Relaxed structures: R-3m CaCN2(01-12) on R-3m Ca2AsI(10-14)

6 cells of CaCN2(01-12) on 3 of Ca2AsI(10-14), with [4-1-3-1] along [20-2-1]; the film is strained by +1.7% and −2.4% in the plane and +1.1% along its normal. The learned potential PET-MAD placed the film on the substrate, for up to three pairs of terminations. DFT then relaxed up to 6 Å on each side of the interface, with the rest of the substrate held and the rest of the film rigid, and the same atoms of each slab alone.

The interface (18 As, 42 C, 78 Ca, 18 I and 84 N atoms), relaxed in r2SCAN+rVV10:
240
Lattice="0 8.961 0 -13.1159 0 0 0 0 50.4" pbc="T T F"
I -10.93 2.826 6.7
I -6.558 2.826 6.7
I -2.186 2.826 6.7
Ca -8.748 5.431 6.736
Ca -4.376 5.431 6.736
Ca -0.004 5.431 6.736
As -10.934 7.234 6.764
As -6.562 7.234 6.764
As -2.19 7.234 6.764
Ca -8.75 0.179 7.012
Ca -4.378 0.179 7.012
Ca -0.006 0.179 7.012
Ca -10.935 7.485 9.674
Ca -6.563 7.485 9.674
Ca -2.191 7.485 9.674
As -8.746 0.432 9.896
As -4.374 0.432 9.896
As -0.002 0.432 9.896
I -8.744 4.909 9.941
I -4.372 4.909 9.941
I 0 4.909 9.941
Ca -10.93 2.34 10.096
Ca -6.558 2.34 10.096
Ca -2.186 2.34 10.096
Ca -8.744 0.659 12.783
Ca -4.372 0.659 12.783
Ca 0 0.659 12.783
As -10.93 2.562 13.012
As -6.558 2.562 13.012
As -2.186 2.562 13.012
I -10.93 7.042 13.012
I -6.558 7.042 13.012
I -2.186 7.042 13.012
Ca -8.744 4.465 13.242
Ca -4.372 4.465 13.242
Ca 0 4.465 13.242
Ca -10.93 2.792 15.911
Ca -6.558 2.792 15.911
Ca -2.186 2.792 15.911
I -8.744 0.214 16.141
I -4.372 0.214 16.141
I 0 0.214 16.141
As -8.744 4.695 16.141
As -4.372 4.695 16.141
As 0 4.695 16.141
Ca -10.93 6.598 16.37
Ca -6.558 6.598 16.37
Ca -2.186 6.598 16.37
Ca -13.096 4.924 19.024
Ca -8.751 4.923 19.05
Ca -4.383 4.915 19.041
I -2.214 2.354 19.236
As -10.934 6.867 19.238
I -6.526 2.312 19.288
I -10.93 2.357 19.257
As -6.57 6.834 19.251
As -2.166 6.775 19.287
Ca -4.328 8.665 19.531
Ca -8.741 8.767 19.476
Ca -0.047 8.754 19.513
Ca -6.628 6.98 22.1
Ca -10.986 7.19 22.055
I -8.677 4.447 22.344
I -13.066 4.487 22.345
Ca -2.057 6.97 22.266
As -8.798 0.028 22.403
As -0.024 0.139 22.448
As -4.27 8.753 22.435
Ca -2.28 1.891 22.465
I -4.531 4.365 22.495
Ca -10.9 2.015 22.618
Ca -6.445 1.554 22.668
N -2.075 6.5 24.824
N -2.28 2.302 24.874
N -10.903 3.262 24.896
N -6.385 0.843 25.043
C -3.195 2.919 25.44
C -1.147 5.921 25.388
N -8.691 6.495 25.421
Ca -8.755 8.9 25.427
Ca -2.194 8.871 25.368
C -5.489 0.138 25.515
C -9.88 2.872 25.462
Ca -0.039 2.869 25.525
Ca -10.931 5.795 25.648
Ca -4.305 5.955 25.626
C -7.644 5.943 25.681
N -13.085 0.559 25.927
Ca -6.463 3.039 25.883
N -0.224 5.336 25.949
N -11.043 8.167 25.858
C -12.079 8.85 25.864
N -8.854 2.483 26.01
N -4.081 3.521 26.019
N -6.576 5.386 25.969
N -4.616 8.395 26.01
N -8.694 8.897 27.941
N -2.175 8.907 27.914
N -0.006 2.934 27.971
N -10.922 5.817 28.018
N -4.278 5.972 28.046
N -6.548 2.929 28.205
Ca -0.129 5.316 28.436
Ca -11.03 8.272 28.383
Ca -4.463 8.323 28.439
C -1.225 8.32 28.427
C -12.168 2.328 28.454
Ca -8.866 2.302 28.463
Ca -2.302 2.315 28.472
C -9.933 5.274 28.502
C -3.351 5.33 28.52
Ca -6.614 5.36 28.476
C -7.749 8.316 28.461
C -5.561 2.331 28.614
N -11.208 1.729 28.931
N -0.277 7.723 28.934
N -4.574 1.728 29.012
N -8.943 4.727 28.971
N -2.417 4.682 28.982
N -6.796 7.731 28.974
N -8.523 2.138 30.859
N -1.965 2.138 30.859
N -12.895 5.125 30.859
N -6.337 5.125 30.859
N -10.709 8.112 30.859
N -4.151 8.112 30.859
Ca -10.9 1.493 31.388
C -7.623 1.491 31.388
Ca -4.343 1.493 31.388
C -1.065 1.491 31.388
C -11.995 4.478 31.388
Ca -8.714 4.48 31.388
C -5.437 4.478 31.388
Ca -2.157 4.48 31.388
Ca -13.086 7.467 31.388
C -9.809 7.465 31.388
Ca -6.529 7.467 31.388
C -3.251 7.465 31.388
N -6.722 0.846 31.917
N -0.165 0.846 31.917
N -11.094 3.833 31.917
N -4.536 3.833 31.917
N -8.908 6.82 31.917
N -2.35 6.82 31.917
N -10.632 1.339 33.812
N -4.074 1.339 33.812
N -8.446 4.326 33.812
N -1.888 4.326 33.812
N -12.818 7.313 33.812
N -6.26 7.313 33.812
Ca -13.009 0.694 34.341
C -9.732 0.692 34.34
Ca -6.452 0.694 34.341
C -3.174 0.692 34.34
Ca -10.823 3.681 34.341
C -7.546 3.679 34.34
Ca -4.266 3.681 34.341
C -0.988 3.679 34.34
C -11.918 6.666 34.34
Ca -8.637 6.668 34.341
C -5.36 6.666 34.34
Ca -2.079 6.668 34.341
N -8.831 0.047 34.87
N -2.273 0.047 34.87
N -6.645 3.034 34.87
N -0.087 3.034 34.87
N -11.017 6.021 34.87
N -4.459 6.021 34.87
N -12.741 0.539 36.765
N -6.183 0.539 36.765
N -10.555 3.526 36.765
N -3.997 3.526 36.765
N -8.369 6.513 36.765
N -1.811 6.513 36.765
Ca -12.932 2.881 37.293
C -9.655 2.879 37.293
Ca -6.374 2.881 37.293
C -3.097 2.879 37.293
Ca -10.746 5.868 37.293
C -7.469 5.866 37.293
Ca -4.188 5.868 37.293
C -0.911 5.866 37.293
C -11.841 8.853 37.293
Ca -8.56 8.855 37.293
C -5.283 8.853 37.293
Ca -2.002 8.855 37.293
N -8.754 2.234 37.823
N -2.196 2.234 37.823
N -6.568 5.221 37.823
N -0.01 5.221 37.823
N -10.94 8.208 37.823
N -4.382 8.208 37.823
N -12.644 2.621 39.716
N -6.086 2.621 39.716
N -10.458 5.608 39.716
N -3.9 5.608 39.716
N -8.272 8.595 39.716
N -1.714 8.595 39.716
C -11.695 2.034 40.22
C -5.137 2.034 40.22
C -9.509 5.021 40.22
C -2.951 5.021 40.22
C -7.323 8.008 40.22
C -0.765 8.008 40.22
Ca -8.412 2.033 40.261
Ca -1.854 2.033 40.261
Ca -12.784 5.02 40.261
Ca -6.226 5.02 40.261
Ca -10.598 8.007 40.261
Ca -4.04 8.007 40.261
N -10.744 1.448 40.724
N -4.186 1.448 40.724
N -8.558 4.436 40.724
N -2.001 4.436 40.724
N -12.93 7.423 40.724
N -6.372 7.423 40.724
N -8.191 1.874 42.745
N -1.633 1.874 42.745
N -12.563 4.861 42.745
N -6.005 4.861 42.745
N -10.377 7.848 42.745
N -3.819 7.848 42.745
Ca -10.537 1.301 43.111
Ca -3.979 1.301 43.111
Ca -8.351 4.288 43.111
Ca -1.793 4.288 43.111
Ca -12.723 7.275 43.111
Ca -6.165 7.275 43.111
C -7.206 1.261 43.181
C -0.648 1.261 43.181
C -11.578 4.248 43.181
C -5.02 4.248 43.181
C -9.392 7.235 43.181
C -2.834 7.235 43.181
N -12.791 0.659 43.595
N -6.233 0.659 43.595
N -10.605 3.646 43.595
N -4.047 3.646 43.595
N -8.419 6.633 43.595
N -1.861 6.633 43.595

The strained slab of R-3m CaCN2(01-12) alone (42 C, 42 Ca and 84 N atoms), relaxed in r2SCAN+rVV10:
168
Lattice="0 8.961 0 -13.1159 0 0 0 0 32" pbc="T T F"
N -6.662 0.71 6.8
N -0.104 0.71 6.8
N -11.034 3.697 6.8
N -4.476 3.697 6.8
N -8.848 6.684 6.8
N -2.29 6.684 6.8
C -12.242 0.106 7.204
Ca -8.907 0.066 7.25
C -5.684 0.106 7.204
Ca -2.349 0.066 7.25
C -10.056 3.093 7.204
Ca -6.721 3.053 7.25
C -3.498 3.093 7.204
Ca -0.163 3.053 7.25
Ca -11.093 6.04 7.25
Ca -4.535 6.04 7.25
C -7.87 6.08 7.204
C -1.312 6.08 7.204
N -9.062 2.48 7.617
N -2.504 2.48 7.617
N -6.876 5.467 7.617
N -0.318 5.467 7.617
N -11.248 8.454 7.617
N -4.69 8.454 7.617
N -13.094 2.918 9.633
N -6.535 2.918 9.633
N -10.908 5.905 9.633
N -4.349 5.905 9.633
N -8.722 8.892 9.633
N -2.164 8.892 9.633
C -12.138 2.33 10.131
Ca -8.863 2.333 10.087
C -5.58 2.33 10.131
Ca -2.305 2.333 10.087
C -9.952 5.317 10.131
Ca -6.677 5.32 10.087
C -3.394 5.317 10.131
Ca -0.119 5.32 10.087
Ca -11.049 8.307 10.087
C -7.766 8.304 10.131
Ca -4.492 8.307 10.087
C -1.208 8.304 10.131
N -11.183 1.74 10.625
N -4.625 1.74 10.625
N -8.997 4.727 10.625
N -2.439 4.727 10.625
N -6.811 7.714 10.625
N -0.253 7.714 10.625
N -8.527 2.136 12.516
N -1.969 2.136 12.516
N -12.899 5.123 12.516
N -6.341 5.123 12.516
N -10.713 8.11 12.516
N -4.155 8.11 12.516
Ca -10.905 1.491 13.044
C -7.627 1.489 13.044
Ca -4.347 1.491 13.044
C -1.069 1.489 13.044
C -11.999 4.476 13.044
Ca -8.719 4.478 13.044
C -5.441 4.476 13.044
Ca -2.161 4.478 13.044
Ca -13.091 7.465 13.044
C -9.813 7.463 13.044
Ca -6.533 7.465 13.044
C -3.255 7.463 13.044
N -6.727 0.844 13.573
N -0.169 0.844 13.573
N -11.098 3.83 13.573
N -4.54 3.83 13.573
N -8.912 6.817 13.573
N -2.354 6.817 13.573
N -10.636 1.336 15.468
N -4.078 1.336 15.468
N -8.45 4.323 15.468
N -1.892 4.323 15.468
N -12.822 7.31 15.468
N -6.264 7.31 15.468
Ca -13.014 0.691 15.997
C -9.736 0.689 15.997
Ca -6.456 0.691 15.997
C -3.178 0.689 15.997
Ca -10.828 3.678 15.997
C -7.55 3.676 15.997
Ca -4.27 3.678 15.997
C -0.992 3.676 15.997
C -11.922 6.663 15.997
Ca -8.642 6.665 15.997
C -5.364 6.663 15.997
Ca -2.084 6.665 15.997
N -8.835 0.044 16.526
N -2.277 0.044 16.526
N -6.649 3.031 16.526
N -0.091 3.031 16.526
N -11.021 6.018 16.526
N -4.463 6.018 16.526
N -12.745 0.537 18.421
N -6.187 0.537 18.421
N -10.559 3.524 18.421
N -4.001 3.524 18.421
N -8.373 6.511 18.421
N -1.815 6.511 18.421
Ca -12.936 2.879 18.95
C -9.659 2.877 18.95
Ca -6.378 2.879 18.95
C -3.101 2.877 18.95
Ca -10.75 5.866 18.95
C -7.473 5.864 18.95
Ca -4.192 5.866 18.95
C -0.915 5.864 18.95
C -11.845 8.851 18.95
Ca -8.565 8.853 18.95
C -5.287 8.851 18.95
Ca -2.006 8.853 18.95
N -8.758 2.232 19.479
N -2.2 2.232 19.479
N -6.572 5.219 19.479
N -0.014 5.219 19.479
N -10.944 8.206 19.479
N -4.386 8.206 19.479
N -12.648 2.619 21.372
N -6.09 2.619 21.372
N -10.462 5.606 21.372
N -3.904 5.606 21.372
N -8.276 8.593 21.372
N -1.718 8.593 21.372
C -11.699 2.031 21.876
Ca -8.416 2.03 21.918
C -5.141 2.031 21.876
Ca -1.858 2.03 21.918
Ca -12.788 5.017 21.918
C -9.513 5.018 21.876
Ca -6.23 5.017 21.918
C -2.955 5.018 21.876
Ca -10.602 8.004 21.918
C -7.327 8.005 21.876
Ca -4.044 8.004 21.918
C -0.769 8.005 21.876
N -10.748 1.446 22.381
N -4.191 1.446 22.381
N -8.562 4.433 22.381
N -2.005 4.433 22.381
N -12.934 7.42 22.381
N -6.377 7.42 22.381
N -8.195 1.871 24.402
N -1.637 1.871 24.402
N -12.567 4.858 24.402
N -6.009 4.858 24.402
N -10.381 7.845 24.402
N -3.823 7.845 24.402
Ca -10.541 1.299 24.768
C -7.21 1.258 24.837
Ca -3.983 1.299 24.768
C -0.652 1.258 24.837
C -11.582 4.245 24.837
C -5.024 4.245 24.837
Ca -8.355 4.286 24.768
Ca -1.798 4.286 24.768
C -9.396 7.232 24.837
C -2.838 7.232 24.837
Ca -12.727 7.273 24.768
Ca -6.169 7.273 24.768
N -12.795 0.657 25.251
N -6.237 0.657 25.251
N -10.609 3.644 25.251
N -4.051 3.644 25.251
N -8.423 6.631 25.251
N -1.865 6.631 25.251
